Relaxed surfaces of Nb3C2Sn2 (R-3m)

Miller indices refer to the conventional cell with roughly a = 3.2 Å, c = 36.4 Å. A slab's termination, or an adsorbate's site, needn't be the most stable one. Unless it was free, the lattice is the bulk crystal's, which may come from another functional.

A (0001) slab (2 C, 3 Nb and 2 Sn atoms), relaxed in r2SCAN:
7
Lattice="3.2379 0 0 -1.619 2.8041 0 0 0 24.2862" pbc="T T F"
Sn 0 0 7.188
Nb 0 1.869 9.697
C 1.619 0.935 10.82
Nb 0 0 12.143
C 0 1.869 13.466
Nb 1.619 0.935 14.589
Sn 0 0 17.098

A (0001) slab with CO added as an adsorbate (7 C, 9 Nb, 1 O and 6 Sn atoms), relaxed in r2SCAN with the first 15 atoms held:
23
Lattice="0 5.6083 0 -4.8569 2.8041 0 0 0 24.2862" pbc="T T F"
Sn 0 0 5.938
Sn -1.619 2.804 5.938
Sn -3.238 5.608 5.938
Nb -3.238 1.869 8.447
Nb 0 1.869 8.447
Nb -1.619 4.674 8.447
C -1.619 0.935 9.57
C -3.238 3.739 9.57
C 0 3.739 9.57
Nb 0 0 10.893
Nb -1.619 2.804 10.893
Nb -3.238 5.608 10.893
C -3.238 1.869 12.216
C 0 1.869 12.216
C -1.619 4.674 12.216
Nb -1.619 0.935 13.325
Nb -3.238 3.739 13.324
Nb 0 3.739 13.324
Sn -1.619 2.806 15.839
Sn -3.239 5.608 15.846
Sn -4.856 8.411 15.838
C -1.011 1.256 19.469
O -0.098 1.68 19.977
